Relaxed surfaces of SrLa4Si3O13 (P-3)

Miller indices refer to the conventional cell with roughly a = 9.7 Å, c = 7.3 Å. A slab's termination, or an adsorbate's site, needn't be the most stable one. Unless it was free, the lattice is the bulk crystal's, which may come from another functional.

A (11-20) slab (24 La, 78 O, 18 Si and 6 Sr atoms), relaxed in r2SCAN with the first 50 atoms held:
126
Lattice="7.2538 0 0 0 16.8089 0 0 0 30.1969" pbc="T T F"
O 1.811 15.779 12.357
Sr 0.024 2.801 12.672
La 3.654 2.801 12.672
O 1.861 8.404 12.672
O 5.392 8.404 12.672
La 3.6 14.007 12.672
Sr 7.23 14.007 12.672
O 5.443 1.029 12.987
O 1.877 4.342 13.444
O 3.147 11.34 13.44
O 0.544 11.205 13.495
O 1.877 1.363 13.621
La 5.457 10.464 13.736
Si 1.835 16.56 13.786
La 5.457 6.454 13.924
O 5.443 3.96 14.049
Si 1.835 11.767 14.326
O 1.811 13.394 14.364
O 5.377 14.109 14.392
O 3.147 16.005 14.598
O 0.544 6.291 14.686
O 0.544 16.122 14.688
Si 1.835 5.291 14.757
O 3.147 6.272 14.831
La 1.796 8.513 14.988
La 5.457 16.701 15.209
O 4.107 2.132 15.366
Si 5.419 3.113 15.44
O 6.71 2.113 15.511
O 6.71 9.092 15.509
O 4.107 9.208 15.599
O 1.877 11.104 15.805
O 5.443 11.819 15.833
Si 5.419 13.447 15.871
O 1.811 4.444 16.147
La 1.796 1.951 16.273
Si 5.419 8.653 16.411
La 1.796 14.75 16.461
O 5.377 7.042 16.576
O 6.71 14.009 16.702
O 5.377 4.062 16.753
O 4.107 13.873 16.757
O 1.811 7.375 17.21
O 1.861 0 17.525
O 5.392 0 17.525
La 3.6 5.603 17.525
Sr 7.23 5.603 17.525
Sr 0.024 11.206 17.525
La 3.654 11.206 17.525
O 5.443 9.434 17.839
O 2.046 7.311 7.799
La 3.279 5.536 8.037
Sr 0.161 11.192 8
O 6.889 8.704 8.124
O 5.461 16.684 8.168
O 1.576 12.949 8.478
O 3.304 3.16 8.555
Si 1.155 8.394 8.634
O 0.721 2.365 8.707
O 1.934 9.793 8.849
La 5.591 1.906 8.92
O 5.5 12.367 9.089
La 5.414 14.775 9.251
Si 1.884 3.236 9.423
O 1.694 4.873 9.541
O 4.922 5.974 9.606
Si 1.755 13.782 9.804
O 3.057 14.821 9.865
O 0.482 14.837 10.018
La 1.756 0.1 10.231
O 0.894 7.842 10.174
La 5.781 8.366 10.357
O 6.844 10.624 10.53
Si 5.461 11.532 10.485
O 4.328 10.365 10.646
O 6.756 0.75 10.794
O 4.119 0.829 10.762
O 1.981 2.632 10.944
O 5.466 3.534 10.889
Si 5.259 5.139 10.989
O 1.889 12.908 11.204
La 1.938 10.357 11.27
Si 5.414 0.258 11.579
O 6.556 5.816 11.728
La 1.69 6.328 11.729
O 5.351 15.46 11.721
O 5.373 12.547 11.764
O 3.994 5.399 11.994
O 3.26 3.006 18.202
O 1.881 12.666 18.433
La 5.564 2.076 18.468
O 0.698 2.588 18.469
O 1.903 9.754 18.476
Si 1.84 8.147 18.617
La 5.315 14.856 18.927
O 5.365 12.305 18.993
Si 1.995 3.265 19.208
O 1.788 4.87 19.308
O 5.272 5.772 19.253
O 3.135 7.575 19.435
O 0.497 7.655 19.403
O 2.926 14.849 19.551
Si 1.793 13.681 19.712
O 0.41 14.59 19.666
La 1.473 0.038 19.84
O 6.36 0.563 20.022
La 5.498 8.304 19.966
O 6.772 10.377 20.179
O 4.197 10.392 20.332
Si 5.499 11.431 20.393
O 2.332 2.431 20.591
O 5.56 3.531 20.656
Si 5.37 5.168 20.774
La 1.84 10.438 20.945
O 1.754 12.847 21.108
La 1.663 6.498 21.277
O 5.319 15.42 21.348
O 6.532 6.04 21.49
Si 6.099 0.011 21.563
O 3.95 5.244 21.642
O 5.678 12.264 21.719
O 1.793 8.53 22.028
O 0.365 16.51 22.073
La 3.974 2.869 22.16
Sr 7.093 14.021 22.197
O 5.207 1.093 22.398

A (2-1-11) slab (24 La, 78 O, 18 Si and 6 Sr atoms), relaxed in r2SCAN:
126
Lattice="12.116 0 0 0.4562 12.1074 0 0 0 29.8092" pbc="T T F"
O 3.299 2.926 8.098
La 1.609 4.039 8.875
O 5.982 11.536 8.96
La 4.221 1.272 9.189
O 10.307 6.612 9.217
Sr 12.265 7.959 9.262
O 6.426 8.856 9.41
O 0.647 1.96 9.623
O 0.678 10.336 9.641
O 2.167 6.252 9.707
Si 6.253 10.352 10.023
La 8.505 8.212 10.121
O 11.726 4.493 10.272
Si 10.459 5.521 10.422
O 9.156 4.593 10.66
Si 11.622 10.651 10.746
O 10.731 11.975 10.664
O 5.479 2.335 10.82
O 10.663 9.296 10.758
O 2.56 0.511 10.933
La 10.412 2.23 10.876
O 7.664 10.423 10.901
Si 1.54 1.793 10.968
O 8.177 1.755 10.957
O 2.499 3.156 10.987
La 2.592 10.114 11.099
Si 2.457 6.934 11.167
O 5.036 10.432 11.162
O 3.785 7.86 11.262
O 1.236 8.006 11.399
Si 6.854 2.197 11.714
O 10.666 6.377 11.828
O 7.553 7.226 11.877
La 4.459 4.292 11.983
O 0.529 1.84 12.233
O 12.418 10.625 12.205
O 2.486 5.813 12.352
O 6.842 3.612 12.555
La 8.873 11.459 12.631
La 5.737 8.441 12.675
Sr 0.471 4.38 12.798
Sr 4.318 0.193 12.943
O 6.62 1.063 12.875
La 8.545 5.361 12.896
O 10.251 3.541 13.086
La 11.534 8.352 13.073
O 2.898 10.736 13.363
O 10.093 0.947 13.461
O 4.282 2.696 13.635
O 5.088 5.951 13.593
O 9.726 9.554 13.806
O 6.644 10.452 13.801
La 0.363 0.145 14.083
Si 10.167 2.39 14.226
O 3.981 8.541 14.456
O 2.164 3.978 14.65
O 12.343 6.196 14.564
O 1.385 8.879 14.559
Si 2.812 9.669 14.595
O 9.724 6.523 14.7
Si 3.164 2.724 14.839
La 2.645 6.442 14.849
O 2.398 1.296 14.897
O 6.744 7.508 14.912
La 6.497 2.362 14.96
Si 5.978 6.08 14.971
O 11.534 2.281 15.109
O 8.915 2.608 15.245
O 6.977 4.826 15.159
Si 6.786 11.242 15.214
O 8.213 12.033 15.25
O 5.16 0.262 15.353
Si 11.091 6.414 15.583
La 8.779 8.659 15.726
O 2.955 10.459 16.008
O 11.988 11.357 16.004
O 4.054 2.853 16.216
O 4.86 6.108 16.174
O 11.165 7.857 16.349
O 6.7 10.175 16.446
La 9.724 0.451 16.736
O 11.007 5.263 16.723
La 0.596 3.443 16.913
O 2.522 7.741 16.934
Sr 4.824 8.611 16.867
Sr 8.67 4.424 17.011
La 3.405 0.363 17.135
La 0.725 9.452 17.178
O 2.299 5.192 17.254
O 6.655 2.991 17.458
O 8.612 6.964 17.576
O 9.296 10.286 17.604
La 4.683 4.512 17.827
O 1.589 1.578 17.932
O 10.592 2.427 17.981
Si 2.288 6.606 18.095
O 7.906 0.798 18.41
O 5.357 0.943 18.547
Si 6.684 1.87 18.642
O 4.562 10.479 18.647
La 7.006 10.798 18.71
O 6.642 5.648 18.822
Si 7.602 7.01 18.841
La 10.846 6.574 18.933
O 0.965 7.049 18.852
O 6.582 8.293 18.876
O 1.934 10.489 18.908
O 3.663 6.468 18.989
O 12.102 4.211 19.15
O 10.984 8.936 19.145
Si 10.092 10.26 19.063
O 11.051 11.616 19.051
Si 10.799 3.283 19.387
O 9.532 4.311 19.537
La 0.637 0.592 19.688
Si 3.345 10.559 19.786
O 6.975 2.552 20.102
O 8.495 6.844 20.186
O 8.92 10.575 20.168
O 3.172 12.055 20.399
Sr 8.992 0.845 20.547
O 10.951 2.192 20.592
La 4.921 7.532 20.62
O 3.616 9.376 20.849
La 7.533 4.765 20.934
O 5.842 5.878 21.711

A (0001) slab (16 La, 52 O, 12 Si and 4 Sr atoms), relaxed in r2SCAN:
84
Lattice="9.7046 0 0 -4.8523 8.4045 0 0 0 30.1952" pbc="T T F"
Sr 4.852 2.801 8.05
O 6.827 0.95 8.418
O 2.262 2.017 8.418
O 5.468 5.437 8.418
O 0 0 9.739
Si 6.04 0.29 9.679
O 4.56 0.983 9.745
La -1.094 2.039 9.739
Si 2.083 3.029 9.679
O 6.573 3.457 9.745
O 0.694 3.858 9.692
O 3.424 3.964 9.745
Si 6.434 5.086 9.679
O -1.858 5.874 9.692
La 3.634 6.437 9.739
O 1.164 7.076 9.692
La -2.539 8.333 9.739
O 6.828 0.834 11.027
O 2.161 2.074 11.027
O 5.568 5.496 11.027
La 0 5.603 11.247
La 4.852 2.801 11.551
O -0.793 2.774 11.995
O 2.847 6.33 11.995
O -2.053 7.705 11.995
O 1.358 4.458 13.109
O -1.671 4.999 13.109
O 0.312 7.352 13.109
La 7.383 0.113 13.316
O 3.942 1.35 13.278
La 1.259 1.955 13.316
O 6.565 2.739 13.278
Si -1.651 3.38 13.253
O 4.05 4.315 13.278
Si 2.751 5.284 13.253
La 5.916 6.337 13.316
Si -1.099 8.145 13.253
O 0 0 13.364
O -0.812 2.931 14.584
O 2.719 6.236 14.584
O -1.908 7.642 14.584
Sr 0 5.603 15.012
Sr 4.852 2.801 15.183
O 6.76 0.763 15.611
O 2.133 2.169 15.611
O 5.664 5.473 15.611
O 0 0 16.831
Si 5.952 0.26 16.942
La -1.063 2.067 16.88
Si 2.101 3.12 16.942
O 0.802 4.089 16.917
Si 6.504 5.024 16.942
O -1.712 5.665 16.917
La 3.594 6.45 16.88
O 0.91 7.055 16.917
La -2.53 8.292 16.88
O 4.54 1.053 17.086
O 6.523 3.405 17.086
O 3.494 3.946 17.086
O 6.906 0.7 18.201
O 2.006 2.074 18.201
O 5.646 5.631 18.201
La 0 5.603 18.644
La 4.852 2.801 18.948
O -0.716 2.908 19.168
O 2.692 6.33 19.168
O -1.976 7.57 19.168
O 1.428 4.44 20.45
O -1.721 4.947 20.45
O 0.293 7.421 20.45
O 0 0 20.456
La 7.392 0.072 20.457
O 3.688 1.328 20.503
La 1.219 1.967 20.457
O 6.71 2.53 20.503
Si -1.581 3.319 20.517
O 4.158 4.546 20.503
Si 2.769 5.375 20.517
La 5.947 6.365 20.457
Si -1.187 8.115 20.517
O -0.616 2.967 21.778
O 2.591 6.387 21.778
O -1.974 7.454 21.778
Sr 0 5.603 22.145

A (01-12) slab (32 La, 104 O, 24 Si and 8 Sr atoms), relaxed in r2SCAN:
168
Lattice="9.7046 0 0 0 18.3073 0 0 0 30.1801" pbc="T T F"
O 3.681 15.665 8.024
O 4.066 12.882 8.347
O 1.393 3.498 8.491
O 6.989 2.53 8.603
O 3.154 5.754 8.635
O 0.39 5.825 8.801
Si 3.357 14.283 8.8
Si 1.804 5.017 8.993
O 1.821 13.886 9.127
Sr 0.391 8.102 9.307
La 8.725 3.859 9.395
O 7.309 10.551 9.373
La 6.014 12.759 9.636
La 4.641 16.948 9.64
O 4.443 2.725 9.732
Si 5.989 2.261 9.84
O 2.706 9.083 9.76
O 8.585 12.774 9.836
La 2.559 11.44 10.064
O 0.599 17.164 10.123
O 6.025 0.633 10.247
O 0.251 10.461 10.239
O 4.174 14.607 10.238
La 2.216 2.194 10.263
Si 8.517 11.204 10.261
O 9.6 2.102 10.499
Sr 4.511 5.214 10.54
La 0.195 14.61 10.592
O 1.999 4.615 10.652
O 4.801 11.243 10.7
O 3.029 18.02 10.928
La 8.434 0.286 10.989
O 8.156 8.009 11.049
La 6.007 9.301 11.04
O 6.658 3.172 11.054
Si 2.726 8.497 11.281
Si 1.596 17.345 11.393
O 8.703 5.308 11.451
O 1.371 7.624 11.553
O 4.089 7.68 11.604
O 6.607 14.068 11.57
O 8.227 16.207 11.679
O 7.928 11.009 11.802
O 5.569 16.485 11.836
O 1.958 12.918 11.898
Si 8.006 6.678 11.996
O 1.804 15.867 12.043
O 6.436 6.351 12.221
O 2.531 9.826 12.242
Si 6.852 15.543 12.225
O 0.828 18.287 12.48
O 2.837 2.447 12.629
La 1.179 5.358 12.732
La 3.84 14.585 12.711
Sr 4.882 0.452 12.769
La 0.009 9.418 12.794
O 9.372 13.707 12.899
O 3.852 4.87 12.994
O 7.617 1.077 13.092
La 7.415 3.661 13.27
Si 1.062 12.963 13.281
O 8.825 7.027 13.387
O 5.674 9.478 13.37
Si 3.726 3.386 13.637
O 0.009 3.543 13.621
La 7.17 12.61 13.574
O 4.849 12.72 13.569
O 6.953 15.264 13.825
O 5.173 2.688 13.894
La 4.831 6.886 13.947
O 0.865 11.485 13.896
Sr 9.685 16.033 13.98
La 3.573 10.922 14.187
La 1.088 1.634 14.301
O 1.918 13.905 14.308
O 8.016 10.145 14.504
O 4.01 16.191 14.533
O 3.243 0.461 14.702
Si 7.584 0.712 14.692
O 2.152 6.49 14.691
Si 6.511 9.627 14.785
O 6.172 18.267 14.99
O 2.942 3.367 15.081
O 6.763 5.255 15.099
O 0.82 8.775 15.073
O 8.885 18.154 15.107
O 3.533 8.663 15.19
Si 3.193 17.303 15.395
O 7.553 2.133 15.489
Si 2.121 7.911 15.488
O 6.462 8.161 15.478
O 5.695 10.739 15.647
O 1.689 16.785 15.676
La 8.617 6.989 15.879
O 7.787 13.025 15.872
La 6.132 16.008 15.993
La 4.874 1.737 16.233
Sr 0.019 10.897 16.2
O 4.532 5.934 16.286
O 8.839 15.444 16.284
O 2.752 11.666 16.355
Si 5.978 5.236 16.543
O 9.696 5.08 16.559
O 4.855 14.21 16.611
La 2.534 14.32 16.606
O 0.88 1.596 16.793
O 4.03 17.452 16.81
La 2.29 4.961 16.91
Si 8.642 13.967 16.899
O 2.088 7.546 17.088
O 5.853 3.752 17.186
O 0.332 13.223 17.281
La 8.526 3.264 17.448
Sr 4.822 8.17 17.411
La 9.696 17.512 17.386
La 5.865 12.344 17.469
O 6.867 6.176 17.551
O 8.876 8.643 17.7
O 7.174 17.104 17.938
O 3.269 2.272 17.959
Si 2.853 11.386 17.956
O 7.9 11.063 18.137
Si 1.698 1.945 18.184
O 4.136 10.445 18.344
O 7.747 14.011 18.282
O 1.776 15.921 18.378
O 1.478 10.723 18.501
O 5.616 0.942 18.576
O 8.334 0.998 18.627
O 3.098 12.862 18.61
O 1.002 3.314 18.729
Si 8.108 9.585 18.787
Si 6.979 0.125 18.899
O 1.549 0.613 19.131
O 3.047 5.451 19.126
La 3.698 17.629 19.14
La 1.27 8.336 19.191
O 6.676 8.91 19.252
O 7.706 4.007 19.528
O 4.904 15.686 19.48
Sr 5.193 3.408 19.64
La 9.509 12.319 19.588
O 0.104 6.52 19.681
La 7.489 6.428 19.917
O 3.68 7.989 19.933
O 5.53 12.322 19.942
Si 1.187 15.726 19.919
O 9.454 16.469 19.941
O 9.106 9.765 20.057
La 7.146 15.489 20.116
Si 3.715 6.361 20.34
O 1.12 14.156 20.344
O 5.261 5.898 20.448
O 6.998 17.847 20.42
La 5.064 9.982 20.54
La 3.691 14.171 20.544
La 0.979 4.764 20.785
O 2.395 16.378 20.807
Sr 9.314 0.521 20.873
O 7.883 13.044 21.053
Si 7.9 3.605 21.187
O 9.315 2.797 21.379
Si 6.347 12.647 21.38
O 6.551 2.868 21.545
O 2.715 6.092 21.577
O 8.311 5.125 21.689
O 5.639 14.048 21.833
O 6.024 11.265 22.156

A (10-12) slab (32 La, 104 O, 24 Si and 8 Sr atoms), relaxed in r2SCAN:
168
Lattice="9.7046 0 0 0 18.3073 0 0 0 30.406" pbc="T T F"
O 3.428 17.031 8.231
O 4.076 14.299 8.455
O 1.3 4.981 8.658
O 3.29 7.024 8.781
O 7.163 3.625 9.045
O 0.539 7.424 8.999
Si 3.292 15.646 8.991
Si 1.851 6.448 9.17
O 7.835 11.294 9.388
O 1.839 15.067 9.44
La 8.726 5.31 9.59
La 0.191 9.669 9.561
O 8.408 13.959 9.582
Sr 4.598 0.045 9.75
O 4.429 4.195 9.73
O 2.458 10.424 9.791
La 5.982 14.245 9.763
Si 5.933 3.706 10.111
O 0.761 0.922 10.199
La 2.605 12.883 10.223
Si 8.533 12.496 10.252
La 2.178 3.494 10.357
O 4.208 15.895 10.415
O 0.342 11.991 10.579
O 4.896 12.473 10.57
Sr 9.652 15.913 10.551
La 4.533 6.61 10.701
O 5.868 2.201 10.776
O 2.11 6.042 10.793
O 9.622 3.745 10.868
La 8.421 1.827 11.059
O 6.461 4.912 11.13
La 6.09 10.652 11.153
O 3.105 1.156 11.32
O 8.241 9.365 11.266
Si 2.721 9.859 11.313
O 4.102 9.006 11.444
Si 1.604 0.532 11.533
O 8.748 6.7 11.548
O 1.367 8.998 11.646
O 6.843 15.585 11.587
O 7.694 12.505 11.686
O 8.295 17.791 11.819
O 1.663 17.273 11.971
O 5.61 17.904 12.028
Si 8.031 8.026 12.173
O 6.45 7.73 12.293
O 2.728 11.154 12.314
O 2.262 14.124 12.326
Si 6.944 17.033 12.334
O 2.881 3.788 12.676
O 0.791 1.284 12.754
La 3.805 16.047 12.779
La 1.179 6.761 12.925
O 9.46 15.077 12.911
La 4.849 1.743 13.002
O 3.875 6.246 12.989
Sr 0.062 10.861 12.984
O 7.542 2.545 13.177
La 7.388 5.121 13.457
O 5.681 11.022 13.475
Si 1.118 14.386 13.465
O 8.831 8.267 13.579
La 7.252 14.039 13.574
O 4.949 14.201 13.649
Si 3.724 4.784 13.683
O 9.663 4.991 13.77
O 7.125 16.705 13.928
O 5.153 4.066 13.971
Sr 4.782 8.349 14.015
La 0.027 17.451 14.006
La 3.59 12.392 14.222
O 0.842 12.97 14.189
La 1.061 3.085 14.418
O 1.8 15.506 14.462
O 4.068 17.786 14.506
O 7.992 11.662 14.659
Si 7.593 2.128 14.771
O 2.098 7.96 14.82
O 3.205 1.924 14.877
Si 6.507 11.068 14.892
O 2.843 4.905 15.049
O 6.204 1.34 15.072
O 8.906 1.252 15.099
O 0.798 10.245 15.307
O 3.5 10.157 15.334
O 6.862 6.592 15.357
Si 3.198 0.429 15.514
O 6.5 9.573 15.529
O 7.607 3.536 15.586
Si 2.112 9.368 15.635
O 1.713 18.142 15.747
O 5.637 12.018 15.9
O 7.905 14.298 15.944
La 8.643 8.412 15.988
O 8.863 16.834 16.217
La 6.114 17.412 16.184
Sr 4.923 3.147 16.391
O 4.552 7.431 16.435
La 9.678 12.353 16.4
O 2.58 13.099 16.478
O 0.041 6.506 16.636
Si 5.98 6.713 16.723
O 0.873 3.23 16.827
O 4.756 15.603 16.757
La 2.453 15.765 16.832
O 4.023 0.475 16.931
La 2.317 6.376 16.949
Si 8.586 15.418 16.941
O 2.162 8.952 17.229
Sr 9.642 0.635 17.422
O 5.83 5.25 17.417
La 4.856 9.754 17.404
La 8.525 4.736 17.481
O 0.244 14.727 17.495
La 5.9 13.757 17.627
O 6.823 7.709 17.73
O 8.914 10.212 17.652
O 6.977 0.342 18.092
O 3.255 3.767 18.113
Si 2.76 12.771 18.072
O 7.442 15.68 18.08
Si 1.673 3.47 18.233
O 4.095 11.9 18.378
O 8.041 12.53 18.435
O 1.409 12.013 18.587
O 2.011 17.299 18.72
O 8.338 2.498 18.76
O 2.862 14.219 18.819
O 0.956 4.796 18.858
Si 8.101 10.965 18.872
O 5.602 2.49 18.962
Si 6.983 1.638 19.093
O 1.463 2.131 19.14
O 6.6 10.34 19.086
La 3.614 0.845 19.253
O 3.244 6.585 19.276
La 1.283 9.669 19.347
O 0.082 7.751 19.538
O 7.595 5.455 19.613
O 3.837 9.296 19.63
La 5.172 4.887 19.705
O 4.809 17.33 19.836
O 9.363 17.813 19.827
Sr 0.053 13.89 19.855
La 7.527 8.003 20.049
O 5.497 13.909 19.991
O 8.944 10.575 20.207
La 7.1 16.921 20.183
Si 1.172 17.308 20.154
Si 3.772 7.791 20.295
O 7.247 1.073 20.615
La 3.723 15.559 20.643
O 5.276 7.302 20.676
Sr 5.107 11.452 20.656
La 9.514 1.827 20.845
La 0.978 6.187 20.816
O 1.297 15.845 20.824
O 1.87 0.202 21.018
O 7.866 14.736 20.966
Si 7.853 5.049 21.236
O 9.165 4.072 21.407
O 2.542 7.871 21.361
Si 6.413 14.158 21.415
O 6.414 4.472 21.625
O 8.404 6.515 21.748
O 5.628 15.505 21.951
O 6.276 12.773 22.175

A (10-11) slab (16 La, 52 O, 12 Si and 4 Sr atoms), relaxed in r2SCAN with the first 38 atoms held:
84
Lattice="9.7046 0 0 4.8523 11.1019 0 0 0 27.6309" pbc="T T F"
Si 7.62 1.184 11.715
O 4.537 6.702 11.768
O 3.16 0.971 11.93
O 7.691 2.784 12.038
La 4.852 9.212 11.964
O 11.863 8.41 12.059
O 8.933 0.438 12.303
O 6.229 0.558 12.286
Si 5.966 6.127 12.296
O 8.937 9.645 12.26
La 12.02 5.831 12.5
O 9.705 5.956 12.479
Sr 4.852 2.634 12.918
O 6.778 7.404 12.927
Si 8.051 10.825 12.975
O 10.528 2.975 13.311
O 5.801 4.934 13.381
O 6.572 10.296 13.376
La 8.453 4.436 13.704
La 10.956 9.782 13.926
O 13.609 9.284 14.249
O 4.029 0.141 14.32
O 3.132 3.922 14.255
Sr 9.705 0.482 14.713
Si 1.654 3.393 14.655
O 12.631 6.814 14.703
La 7.389 8.387 15.13
O 9.705 8.263 15.152
O 8.327 2.559 15.345
O 5.624 2.679 15.328
Si 3.739 8.092 15.335
O 10.472 4.573 15.371
O 6.866 0.332 15.592
O 7.546 5.808 15.572
O 1.692 2.146 15.701
La 4.852 5.006 15.667
Si 6.937 1.933 15.916
O 5.167 7.516 15.863
O 5.572 9.6 7.915
La 8.927 0.128 8.632
O 4.781 4.46 8.896
O 8.1 10.017 8.988
Sr 4.514 6.825 9.241
Si 6.567 9.676 9.189
O 3.104 2.163 9.25
O 9.297 2.435 9.289
Si 3.989 3.394 9.828
La 7.231 3.557 9.802
O 10.389 8.981 9.931
O 13.111 9.136 9.852
O 7.301 0.96 10.088
O 11.889 6.765 10.081
O 6.434 8.321 10.124
O 5.813 10.873 10.123
La 4.743 0.168 10.178
Si 11.78 8.346 10.42
O 5.275 2.612 10.526
La 1.303 2.149 10.9
O 3.072 3.978 11.074
O 6.953 5.587 11.069
La 8.64 7.598 11.118
La 10.769 6.621 16.513
O 12.456 8.631 16.562
O 6.633 10.24 16.557
La 3.549 0.967 16.731
O 9.282 0.504 17.105
Si 7.629 5.873 17.211
O 7.256 2.157 17.543
La 9.814 2.948 17.453
O 3.892 3.345 17.507
O 3.271 5.898 17.507
O 7.52 7.453 17.55
O 9.02 5.237 17.7
O 6.298 5.082 17.779
La 12.178 10.661 17.828
Si 5.716 10.824 17.803
O 5.26 0.682 18.342
O 1.749 0.953 18.381
Si 3.138 4.542 18.441
Sr 5.191 7.393 18.39
O 11.309 4.201 18.643
O 4.924 9.759 18.735
La 5.63 2.989 18.999
O 4.133 4.618 19.716

A (2-1-12) slab (32 La, 104 O, 24 Si and 8 Sr atoms), relaxed in r2SCAN:
168
Lattice="12.116 0 0 0 16.8089 0 0 0 28.308" pbc="T T F"
O 9.386 15.545 8.313
O 7.689 10.369 8.405
O 2.874 16.552 8.634
O 6.929 6.407 8.711
O 8.813 4.352 8.972
O 0.509 10.288 8.973
O 2.341 12.405 9.015
O 0.088 1.007 9.06
O 6.818 16.491 9.061
O 8.778 1.303 9.227
La 2.313 1.801 9.153
Si 8.451 16.528 9.164
La 1.897 14.753 9.281
O 7.481 13.118 9.382
O 2.137 5.94 9.473
Si 7.799 11.523 9.54
La 10.405 2.87 9.619
Si 7.717 5.307 9.63
Sr 4.516 5.687 9.688
La 7.524 8.462 9.782
Si 1.178 11.514 9.791
La 9.969 13.897 9.804
O 0.723 3.631 9.911
O 11.684 6.126 9.901
Sr 4.293 11.166 9.939
La 1.056 8.287 10.036
Si 0.897 5.226 10.241
O 9.331 11.541 10.152
O 6.549 4.41 10.389
O 0.106 12.6 10.405
Si 0.067 0.33 10.541
La 6.554 1.864 10.538
O 12.023 15.514 10.5
O 4.046 2.802 10.597
O 6.706 10.874 10.608
La 6.324 14.902 10.726
O 8.612 15.842 10.719
O 8.337 6.245 10.863
O 5.51 7.645 10.856
O 2.007 10.674 10.964
O 1.547 0.736 11.18
O 11.067 1.111 11.406
O 2.91 14.763 11.401
O 5.424 0.106 11.539
O 11.566 8.505 11.529
O 4.805 12.906 11.485
O 2.934 7.926 11.615
O 10.3 3.917 11.887
O 0.96 5.378 11.891
O 8.593 8.985 11.9
La 10.576 10.557 11.914
O 8.365 2.056 12.039
La 10.511 6.422 11.988
Si 4.491 8.253 11.968
Si 4.137 3.423 12.133
O 4.111 5.055 12.088
O 4.604 9.871 12.056
O 10.082 13.93 12.253
Si 3.735 13.739 12.381
Sr 0.442 2.871 12.641
Sr 0.416 14.032 12.613
La 3.468 0.178 12.712
O 5.611 3.034 12.742
La 6.535 5.583 12.689
O 7.421 13.873 12.699
La 9.491 16.718 12.837
Si 9.262 3.135 12.879
La 6.392 11.352 12.865
O 2.976 2.782 13.069
O 8.853 11.759 13.242
O 2.687 12.798 13.18
Si 8.902 13.381 13.21
La 2.468 10.302 13.339
O 4.805 7.531 13.404
Si 8.48 8.654 13.504
O 4.524 14.648 13.483
O 8.237 4.151 13.622
La 2.408 6.307 13.556
O 0.096 11.274 13.569
O 8.216 7.073 13.709
O 10.092 2.241 13.968
O 7.595 0.03 14.127
O 9.887 9.178 14.14
O 1.864 15.702 14.097
O 1.547 8.374 14.181
O 7.277 9.511 14.211
O 11.371 16.036 14.168
O 11.166 6.164 14.34
O 0.926 1.331 14.599
O 0.905 4.254 14.686
O 9.046 13.939 14.739
La 6.734 2.098 14.752
O 4.618 10.565 14.825
Si 0.662 16.559 14.804
O 4.337 0.873 14.904
La 6.674 14.911 14.969
Si 0.24 11.832 15.098
O 6.455 12.415 15.128
O 0.289 13.455 15.066
O 6.166 5.622 15.239
Si 11.996 5.269 15.429
La 2.75 13.862 15.443
La 11.766 8.495 15.471
La 2.607 2.822 15.619
O 3.531 5.371 15.566
La 5.674 8.227 15.596
O 1.721 11.34 15.609
Sr 8.7 5.533 15.667
Sr 8.725 11.181 15.695
Si 5.407 11.475 15.927
O 11.176 11.283 16.055
O 5.031 3.35 16.22
Si 5.005 4.981 16.175
Si 4.651 0.152 16.34
La 10.747 1.982 16.32
O 0.777 6.349 16.269
O 4.538 15.343 16.252
O 8.182 3.027 16.417
O 10.958 4.487 16.421
La 10.682 14.656 16.394
O 0.549 16.228 16.408
O 6.207 0.479 16.693
O 3.718 8.298 16.769
O 4.337 12.308 16.823
O 9.692 16.708 16.779
O 10.191 7.294 16.902
O 6.231 10.451 16.907
O 7.595 7.668 17.128
O 7.135 14.539 17.344
O 0.805 2.159 17.445
O 3.632 0.759 17.452
O 0.53 9.371 17.589
La 2.818 10.311 17.582
O 5.096 5.602 17.711
O 2.436 14.339 17.7
La 2.588 6.54 17.77
Si 9.075 8.074 17.767
O 9.235 9.699 17.808
O 2.593 3.995 17.919
O 9.036 12.613 17.903
Si 8.245 3.179 18.067
O 11.927 13.672 18.156
La 8.086 0.118 18.272
O 9.574 2.279 18.407
O 8.419 4.774 18.397
Sr 4.848 14.047 18.369
La 11.289 11.316 18.504
Si 7.964 13.7 18.517
La 1.618 16.751 18.526
Sr 4.626 2.718 18.62
Si 1.425 3.097 18.678
La 10.853 5.534 18.689
O 7.005 2.465 18.835
Si 1.343 13.691 18.768
O 1.661 12.095 18.926
La 7.245 10.46 19.027
O 0.364 7.102 19.081
Si 0.691 8.686 19.144
La 6.828 6.603 19.155
O 9.054 7.397 19.248
O 2.324 8.722 19.247
O 0.329 4.052 19.336
O 6.801 12.808 19.293
O 8.633 14.926 19.335
O 2.213 1.998 19.597
O 6.268 8.661 19.674
O 1.452 14.844 19.903
O 11.872 9.668 19.995
